Relaxed point defects in HfPbO4 (Cmmm)

Each is one defect in a periodic cell, named by the atoms that it adds and removes. Nearby atoms may have rearranged, and its site needn't be the most stable one. Unless it was free, the lattice is the bulk crystal's, which may come from another functional.

Pb in place of one Hf atom (Hf7O32Pb9, charge -2), loosely relaxed in r2SCAN+rVV10:
48
Lattice="0 -6.9297 -6.5646 0 6.9297 -6.5646 6.9593 0 -6.5646" pbc="T T T"
O 6.941 -1.418 -17.759
O 4.874 0.009 -16.403
Hf 6.957 0 -16.383
Pb 6.957 -3.44 -14.784
Pb 3.536 -0.002 -14.779
O 6.943 -1.303 -14.725
Hf 3.479 -3.461 -13.128
O 5.547 -3.508 -13.128
O 2.263 -0.032 -13.128
O 4.941 0.03 -13.13
Hf 6.958 0 -13.129
O 5.548 3.505 -13.128
O 3.436 -4.738 -11.491
Pb 6.957 -3.44 -11.471
O 3.523 -2.188 -11.49
O 6.943 -1.303 -11.533
Pb 3.541 -0.003 -11.48
O 3.511 2.185 -11.489
O 3.448 4.748 -11.489
O 0.013 1.421 -11.194
O 4.875 0.009 -9.852
Hf 3.479 3.469 -9.854
O 1.438 -3.458 -9.845
Hf 3.478 -3.464 -9.838
O 5.519 -3.469 -9.845
O 2.082 -0.003 -9.841
O 1.439 3.471 -9.847
O 5.519 3.459 -9.846
O 6.944 -1.419 -8.499
O 3.509 -4.744 -8.203
O 3.447 -2.181 -8.204
Pb 3.417 0.005 -8.213
O 0.014 1.305 -8.159
O 3.434 2.193 -8.201
Pb 0 3.444 -8.221
O 3.522 4.742 -8.201
O 1.409 -3.502 -6.563
Hf 3.478 -3.461 -6.564
O 2.016 -0.028 -6.564
O 4.694 0.032 -6.565
Pb 6.959 0 -6.565
O 1.41 3.51 -6.564
O 0.014 1.306 -4.969
Pb 3.42 0.004 -4.915
Pb 0.001 3.445 -4.906
Hf 0 0 -3.31
O 2.082 -0.004 -3.29
O 0.016 1.422 -1.935
